Relaxed structures from a DFT study of Se on N's site at the perfect basal screw dislocation in GaN (P63mc)

They can include metastable forms and reference structures, such as a clean host or a free molecule. Learned potentials proposed many of the starting structures, and made any amorphous part.

The defect in the perfect supercell (Ga288N287Se), relaxed in r2SCAN:
576
Lattice="16.5425 -15.5511 0 16.5425 15.5511 0 0 0 12.7345" pbc="T T T"
N 20.228 -10.983 0
Ga 18.381 -10.362 0.001
N 12.865 -8.409 0
N 18.38 -8.413 0.001
N 23.893 -8.415 0
Ga 9.192 -7.779 0
Ga 14.703 -7.771 0.001
Ga 20.219 -7.771 -0.001
N 9.194 -5.826 0
N 14.705 -5.821 0.001
N 20.217 -5.821 0
N 25.729 -5.827 0
Ga 7.358 -5.191 0
Ga 12.868 -5.184 0
Ga 18.38 -5.181 0
Ga 23.892 -5.185 0
N 7.356 -3.236 0.001
N 12.868 -3.232 0
N 18.38 -3.231 0
N 23.89 -3.233 0
Ga 9.196 -2.597 0
Ga 14.706 -2.594 0
Ga 20.217 -2.594 0
Ga 25.725 -2.597 -0.001
N 9.2 -0.644 0.001
N 14.707 -0.641 0
N 20.216 -0.642 0
Ga 7.368 -0.003 0.001
Ga 12.871 -0.004 0
Ga 18.379 -0.004 0
Ga 23.884 -0.005 -0.001
N 7.356 1.95 -0.001
N 12.867 1.948 0
N 18.38 1.949 0
N 23.891 1.948 -0.001
Ga 9.197 2.589 0
Ga 14.705 2.584 0
Ga 20.217 2.584 0
Ga 25.726 2.59 -0.001
N 9.191 4.541 0
N 14.703 4.538 0
N 20.22 4.538 -0.001
N 25.733 4.542 0
Ga 7.356 5.185 -0.001
Ga 12.863 5.172 0
Ga 18.381 5.172 -0.001
Ga 23.895 5.178 0
N 12.858 7.124 -0.001
N 23.897 7.131 0
Ga 9.189 7.772 0
N 15.578 -13.54 1.592
Ga 17.461 -12.973 1.592
N 11.946 -11.005 1.592
N 17.461 -11.02 1.592
Ga 15.622 -10.363 1.592
Ga 21.149 -10.348 1.592
N 10.11 -8.416 1.592
N 15.625 -8.414 1.592
N 21.139 -8.403 1.592
Ga 11.945 -7.772 1.592
Ga 17.461 -7.77 1.592
Ga 22.978 -7.771 1.592
N 6.438 -5.829 1.592
N 11.949 -5.822 1.592
N 17.462 -5.821 1.592
N 22.975 -5.821 1.592
Ga 10.112 -5.186 1.592
Ga 15.624 -5.182 1.592
Ga 21.136 -5.184 1.592
Ga 26.645 -5.19 1.592
N 4.593 -3.235 1.592
N 10.112 -3.234 1.592
N 15.624 -3.231 1.592
N 21.135 -3.232 1.592
N 26.644 -3.236 1.592
Ga 6.439 -2.597 1.592
Ga 11.951 -2.595 1.592
Ga 17.461 -2.593 1.592
Ga 22.971 -2.595 1.592
Ga 28.477 -2.6 1.592
Se 0.914 -0.682 1.592
N 6.44 -0.641 1.592
N 11.953 -0.643 1.592
N 17.462 -0.641 1.592
N 22.971 -0.643 1.592
N 28.47 -0.641 1.592
Ga 4.612 0.008 1.592
Ga 10.118 -0.004 1.592
Ga 15.625 -0.004 1.592
Ga 21.133 -0.004 1.592
Ga 26.628 -0.003 1.592
Ga 31.818 0.12 1.592
N 10.111 1.948 1.592
N 15.624 1.949 1.592
N 21.136 1.949 1.592
N 4.596 1.959 1.592
N 26.645 1.95 1.592
Ga 6.446 2.593 1.592
Ga 11.949 2.585 1.592
Ga 17.461 2.585 1.592
Ga 22.974 2.585 1.592
Ga 28.477 2.596 1.592
N 6.436 4.545 1.592
N 11.945 4.537 1.592
N 17.461 4.54 1.592
N 22.979 4.537 1.592
Ga 10.109 5.179 1.592
Ga 15.622 5.172 1.592
Ga 21.141 5.167 1.592
Ga 26.648 5.183 1.592
N 10.106 7.131 1.592
N 15.62 7.131 1.592
N 21.146 7.119 1.592
Ga 11.943 7.765 1.592
Ga 17.461 7.755 1.592
Ga 22.981 7.767 1.592
N 11.943 9.72 1.592
N 17.461 9.73 1.592
Ga 15.574 10.282 1.592
Ga 21.145 10.352 1.592
N 15.572 12.236 1.592
Ga 17.461 12.529 1.592
N 18.405 -13.539 3.22
Ga 14.679 -12.92 3.208
N 14.699 -10.984 3.191
N 20.228 -10.983 3.184
Ga 12.856 -10.356 3.185
Ga 18.381 -10.362 3.183
N 12.865 -8.409 3.183
N 18.38 -8.413 3.182
N 23.893 -8.415 3.184
Ga 9.192 -7.779 3.184
Ga 14.703 -7.771 3.183
Ga 20.219 -7.771 3.185
N 9.194 -5.826 3.184
N 14.705 -5.821 3.183
N 20.217 -5.821 3.184
N 25.729 -5.827 3.184
Ga 7.358 -5.191 3.184
Ga 12.868 -5.184 3.184
Ga 18.38 -5.181 3.184
Ga 23.892 -5.185 3.184
N 7.356 -3.236 3.182
N 12.868 -3.232 3.183
N 18.38 -3.231 3.183
N 23.89 -3.233 3.184
N 29.396 -3.24 3.186
Ga 3.688 -2.611 3.193
Ga 9.196 -2.597 3.183
Ga 14.706 -2.594 3.184
Ga 20.217 -2.594 3.184
Ga 25.725 -2.597 3.185
N 3.745 -0.645 3.224
N 9.2 -0.644 3.183
N 14.707 -0.641 3.184
N 20.216 -0.642 3.184
N 25.722 -0.643 3.186
N 31.172 -0.645 3.219
Ga 7.368 -0.003 3.183
Ga 12.871 -0.004 3.184
Ga 18.379 -0.004 3.184
Ga 23.884 -0.005 3.185
Ga 29.334 0 3.216
N 7.356 1.95 3.184
N 12.867 1.948 3.184
N 18.38 1.949 3.183
N 23.891 1.948 3.184
N 29.395 1.954 3.188
Ga 3.712 2.632 3.19
Ga 9.197 2.589 3.184
Ga 14.705 2.584 3.183
Ga 20.218 2.584 3.184
Ga 25.726 2.59 3.185
N 9.191 4.541 3.184
N 14.703 4.538 3.184
N 20.22 4.538 3.185
N 25.733 4.542 3.184
Ga 7.356 5.185 3.184
Ga 12.863 5.172 3.184
Ga 18.381 5.172 3.184
Ga 23.895 5.178 3.184
N 12.858 7.124 3.185
N 18.383 7.13 3.185
N 23.897 7.131 3.184
Ga 14.695 7.746 3.193
Ga 20.232 7.746 3.185
Ga 9.189 7.772 3.184
N 14.688 9.698 3.201
N 20.243 9.698 3.187
Ga 18.406 10.281 3.224
Ga 12.852 10.354 3.188
N 18.408 12.235 3.226
Ga 14.688 12.94 3.186
Ga 2.012 0.12 3.472
N 15.624 -13.592 4.773
Ga 17.451 -12.918 4.803
N 11.945 -11.005 4.777
N 17.457 -10.983 4.782
Ga 21.145 -10.355 4.782
Ga 15.618 -10.347 4.783
N 10.111 -8.417 4.776
N 15.623 -8.403 4.777
N 21.138 -8.408 4.777
Ga 11.947 -7.774 4.777
Ga 17.462 -7.77 4.775
Ga 22.977 -7.773 4.776
N 6.442 -5.83 4.778
N 11.95 -5.823 4.776
N 17.462 -5.82 4.775
N 22.974 -5.823 4.776
Ga 10.113 -5.187 4.776
Ga 15.624 -5.183 4.775
Ga 21.136 -5.183 4.776
Ga 26.644 -5.191 4.777
N 4.606 -3.241 4.781
N 10.113 -3.235 4.775
N 15.624 -3.232 4.775
N 21.135 -3.232 4.775
N 26.642 -3.238 4.777
Ga 6.448 -2.603 4.779
Ga 11.951 -2.595 4.775
Ga 17.461 -2.593 4.775
Ga 22.971 -2.595 4.776
Ga 28.476 -2.603 4.781
N 0.922 -0.646 4.84
N 6.474 -0.649 4.787
N 11.953 -0.643 4.775
N 17.462 -0.641 4.775
N 22.97 -0.643 4.777
N 28.455 -0.649 4.798
Ga 4.664 0.001 4.814
Ga 10.119 -0.004 4.775
Ga 15.625 -0.004 4.775
Ga 21.133 -0.005 4.776
Ga 26.624 -0.003 4.785
Ga 32.158 0.008 4.781
N 10.112 1.949 4.775
N 15.624 1.949 4.775
N 21.136 1.948 4.776
N 26.643 1.95 4.778
N 4.608 1.954 4.781
Ga 6.449 2.596 4.78
Ga 11.95 2.586 4.776
Ga 17.462 2.584 4.775
Ga 22.973 2.586 4.776
Ga 28.476 2.596 4.782
N 6.436 4.546 4.777
N 11.947 4.538 4.777
N 17.462 4.538 4.776
N 22.978 4.538 4.776
Ga 10.11 5.179 4.776
Ga 15.622 5.167 4.778
Ga 21.14 5.171 4.778
Ga 26.648 5.183 4.777
N 10.106 7.132 4.776
N 15.62 7.119 4.78
N 21.144 7.123 4.78
Ga 17.457 7.745 4.785
Ga 11.943 7.767 4.777
Ga 22.981 7.766 4.777
N 11.94 9.721 4.779
N 17.453 9.697 4.794
Ga 15.62 10.352 4.778
Ga 21.151 10.353 4.782
N 15.626 12.316 4.77
Ga 17.466 12.939 4.784
N 18.385 -13.596 6.372
Ga 14.697 -12.957 6.372
N 14.703 -11.006 6.369
N 20.219 -11.003 6.367
Ga 12.863 -10.365 6.369
Ga 18.385 -10.352 6.372
N 12.867 -8.415 6.367
N 18.382 -8.406 6.369
N 23.894 -8.415 6.368
Ga 9.193 -7.78 6.368
Ga 14.703 -7.769 6.369
Ga 20.22 -7.768 6.369
N 9.196 -5.828 6.368
N 14.705 -5.82 6.368
N 20.218 -5.819 6.368
N 25.728 -5.827 6.369
Ga 7.361 -5.192 6.37
Ga 12.868 -5.184 6.367
Ga 18.38 -5.181 6.367
Ga 23.891 -5.186 6.368
N 7.362 -3.239 6.37
N 12.869 -3.232 6.367
N 18.379 -3.231 6.367
N 23.889 -3.234 6.368
N 29.408 -3.236 6.367
Ga 3.684 -2.602 6.37
Ga 9.201 -2.598 6.369
Ga 14.707 -2.594 6.367
Ga 20.216 -2.594 6.367
Ga 25.725 -2.597 6.37
N 3.687 -0.642 6.373
N 9.21 -0.645 6.371
N 14.708 -0.642 6.366
N 20.215 -0.642 6.367
N 25.718 -0.645 6.374
N 31.241 -0.642 6.366
Ga 1.848 0.001 6.418
Ga 7.382 -0.002 6.377
Ga 12.872 -0.005 6.366
Ga 18.378 -0.005 6.367
Ga 23.883 -0.004 6.37
Ga 29.398 -0.003 6.372
N 12.868 1.948 6.367
N 18.379 1.948 6.367
N 23.89 1.949 6.368
N 7.361 1.95 6.37
N 29.406 1.95 6.367
Ga 3.684 2.599 6.371
Ga 9.2 2.59 6.369
Ga 14.705 2.584 6.368
Ga 20.217 2.583 6.368
Ga 25.725 2.589 6.37
N 9.192 4.542 6.368
N 14.703 4.536 6.369
N 20.22 4.536 6.369
N 25.732 4.541 6.368
Ga 7.357 5.185 6.369
Ga 12.866 5.177 6.368
Ga 18.382 5.169 6.37
Ga 23.894 5.178 6.368
N 12.864 7.131 6.368
N 18.384 7.122 6.372
N 23.898 7.131 6.368
Ga 9.189 7.772 6.368
Ga 14.701 7.766 6.369
Ga 20.222 7.762 6.369
N 14.702 9.722 6.368
N 20.222 9.718 6.368
Ga 12.862 10.359 6.368
Ga 18.384 10.351 6.374
N 18.387 12.308 6.371
Ga 14.7 12.953 6.367
N 15.625 -13.6 7.959
Ga 17.46 -12.947 7.959
N 11.947 -11.009 7.959
N 17.461 -11 7.959
Ga 15.621 -10.361 7.959
Ga 21.142 -10.363 7.959
N 10.112 -8.418 7.959
N 15.623 -8.411 7.959
N 21.137 -8.413 7.959
Ga 11.948 -7.776 7.959
Ga 17.46 -7.768 7.959
Ga 22.976 -7.775 7.959
N 6.437 -5.83 7.959
N 11.951 -5.825 7.959
N 17.461 -5.819 7.959
N 22.973 -5.824 7.959
Ga 10.115 -5.188 7.959
Ga 15.624 -5.18 7.959
Ga 21.136 -5.182 7.959
Ga 26.648 -5.189 7.959
N 4.603 -3.238 7.959
N 10.117 -3.236 7.959
N 15.624 -3.23 7.959
N 21.134 -3.231 7.959
N 26.649 -3.235 7.959
Ga 6.444 -2.6 7.959
Ga 11.954 -2.595 7.959
Ga 17.461 -2.593 7.959
Ga 22.97 -2.595 7.959
Ga 28.485 -2.598 7.959
N 0.907 -0.654 7.959
N 6.449 -0.644 7.959
N 11.959 -0.643 7.959
N 17.462 -0.642 7.959
N 22.966 -0.643 7.959
N 28.483 -0.644 7.959
Ga 4.617 -0.001 7.959
Ga 10.128 -0.003 7.959
Ga 15.625 -0.005 7.959
Ga 21.131 -0.005 7.959
Ga 26.642 -0.005 7.959
Ga 32.156 -0.003 7.959
N 10.116 1.949 7.959
N 15.623 1.947 7.959
N 21.135 1.947 7.959
N 26.649 1.949 7.959
N 4.602 1.952 7.959
Ga 6.443 2.593 7.959
Ga 11.953 2.588 7.959
Ga 17.46 2.583 7.959
Ga 22.971 2.587 7.959
Ga 28.483 2.59 7.959
N 6.435 4.544 7.959
N 11.948 4.54 7.959
N 17.46 4.536 7.959
N 22.976 4.539 7.959
Ga 10.112 5.181 7.959
Ga 15.623 5.174 7.959
Ga 21.139 5.175 7.959
Ga 26.65 5.181 7.959
N 10.108 7.133 7.959
N 15.623 7.129 7.959
N 21.141 7.128 7.959
Ga 11.945 7.769 7.959
Ga 17.461 7.762 7.959
Ga 22.979 7.767 7.959
N 11.944 9.723 7.959
N 17.46 9.718 7.959
Ga 15.621 10.357 7.959
Ga 21.144 10.357 7.959
N 15.622 12.314 7.959
Ga 17.461 12.942 7.959
N 18.385 -13.596 9.545
Ga 14.697 -12.957 9.546
N 14.703 -11.006 9.55
Ga 12.863 -10.365 9.55
Ga 18.385 -10.352 9.546
N 18.382 -8.406 9.55
Ga 14.703 -7.769 9.549
Ga 20.22 -7.769 9.549
N 25.728 -5.827 9.549
Ga 7.361 -5.192 9.549
N 7.362 -3.239 9.548
N 23.889 -3.234 9.55
Ga 3.684 -2.602 9.547
Ga 9.201 -2.598 9.55
Ga 25.725 -2.597 9.549
N 3.687 -0.642 9.545
N 9.21 -0.645 9.547
N 25.718 -0.645 9.544
Ga 1.848 0.001 9.5
Ga 7.382 -0.002 9.542
Ga 23.883 -0.004 9.548
Ga 29.398 -0.003 9.547
N 23.89 1.949 9.55
N 7.361 1.95 9.548
Ga 3.684 2.599 9.547
Ga 9.2 2.59 9.55
Ga 25.725 2.589 9.548
N 14.703 4.536 9.549
N 20.22 4.536 9.55
Ga 7.357 5.185 9.549
Ga 18.382 5.169 9.549
N 18.384 7.122 9.547
N 23.898 7.131 9.55
Ga 14.701 7.766 9.549
Ga 20.222 7.762 9.55
Ga 18.385 10.351 9.544
N 18.387 12.308 9.547
N 20.219 -11.003 9.551
N 12.867 -8.415 9.551
N 23.894 -8.415 9.55
Ga 9.193 -7.78 9.55
N 9.196 -5.828 9.55
N 14.705 -5.82 9.551
N 20.218 -5.819 9.551
Ga 12.868 -5.184 9.551
Ga 18.38 -5.181 9.551
Ga 23.891 -5.186 9.55
N 12.869 -3.232 9.552
N 18.379 -3.231 9.551
N 29.408 -3.236 9.551
Ga 14.707 -2.594 9.552
Ga 20.216 -2.594 9.551
N 14.708 -0.642 9.552
N 20.215 -0.642 9.552
N 31.241 -0.642 9.553
Ga 12.872 -0.005 9.552
Ga 18.378 -0.005 9.551
N 12.868 1.948 9.551
N 18.379 1.948 9.551
N 29.406 1.95 9.551
Ga 14.705 2.584 9.55
Ga 20.217 2.583 9.55
N 9.192 4.542 9.55
N 25.732 4.541 9.55
Ga 12.866 5.177 9.551
Ga 23.894 5.178 9.55
N 12.864 7.131 9.55
Ga 9.189 7.772 9.55
N 14.702 9.722 9.55
N 20.222 9.718 9.55
Ga 12.862 10.359 9.55
Ga 14.7 12.953 9.551
N 15.624 -13.592 11.145
Ga 17.451 -12.918 11.115
N 11.945 -11.005 11.141
N 17.457 -10.983 11.136
Ga 21.145 -10.355 11.137
Ga 15.618 -10.347 11.135
N 10.111 -8.417 11.142
N 15.623 -8.403 11.141
N 21.138 -8.408 11.141
Ga 11.947 -7.774 11.141
Ga 17.462 -7.77 11.143
Ga 22.977 -7.773 11.142
N 6.442 -5.83 11.141
N 11.95 -5.823 11.143
N 17.462 -5.82 11.143
N 22.974 -5.823 11.143
Ga 10.113 -5.187 11.143
Ga 15.624 -5.183 11.143
Ga 21.136 -5.183 11.143
Ga 26.644 -5.191 11.141
N 4.606 -3.241 11.137
N 10.113 -3.235 11.143
N 15.624 -3.232 11.143
N 21.135 -3.232 11.143
N 26.643 -3.238 11.141
Ga 6.448 -2.603 11.139
Ga 11.951 -2.595 11.143
Ga 17.461 -2.593 11.143
Ga 22.971 -2.595 11.142
Ga 28.476 -2.603 11.137
N 0.921 -0.646 11.078
N 6.474 -0.649 11.131
N 11.953 -0.643 11.143
N 17.462 -0.641 11.143
N 22.97 -0.643 11.142
N 28.455 -0.649 11.12
Ga 4.664 0 11.105
Ga 10.119 -0.004 11.143
Ga 15.625 -0.004 11.143
Ga 21.133 -0.005 11.143
Ga 26.624 -0.003 11.133
Ga 32.158 0.008 11.137
N 10.112 1.949 11.143
N 15.624 1.949 11.143
N 21.136 1.948 11.142
N 26.643 1.95 11.14
N 4.608 1.954 11.137
Ga 6.449 2.596 11.138
Ga 11.95 2.586 11.142
Ga 17.462 2.584 11.143
Ga 22.973 2.586 11.142
Ga 28.476 2.596 11.136
N 6.436 4.546 11.142
N 11.947 4.538 11.141
N 17.462 4.538 11.142
N 22.978 4.538 11.143
Ga 10.11 5.179 11.142
Ga 15.622 5.167 11.14
Ga 21.14 5.171 11.14
Ga 26.648 5.183 11.142
N 10.106 7.132 11.142
N 15.62 7.119 11.138
N 21.144 7.123 11.138
Ga 17.457 7.745 11.133
Ga 11.943 7.767 11.141
Ga 22.981 7.766 11.141
N 11.94 9.721 11.139
N 17.453 9.697 11.124
Ga 15.62 10.352 11.14
Ga 21.151 10.353 11.136
N 15.626 12.316 11.148
Ga 17.466 12.939 11.134
Ga 2.012 0.12 12.446
N 18.405 -13.539 12.698
Ga 14.679 -12.92 12.71
N 14.699 -10.984 12.727
Ga 12.856 -10.356 12.733
N 29.396 -3.24 12.732
Ga 3.688 -2.611 12.725
N 3.745 -0.645 12.694
N 25.722 -0.643 12.732
N 31.173 -0.645 12.7
Ga 29.334 0 12.703
N 29.395 1.954 12.73
Ga 3.712 2.632 12.729
N 18.383 7.13 12.733
Ga 14.695 7.746 12.725
Ga 20.232 7.746 12.733
N 14.688 9.698 12.717
N 20.243 9.698 12.731
Ga 18.406 10.281 12.694
Ga 12.852 10.354 12.73
N 18.408 12.235 12.692
Ga 14.688 12.94 12.732
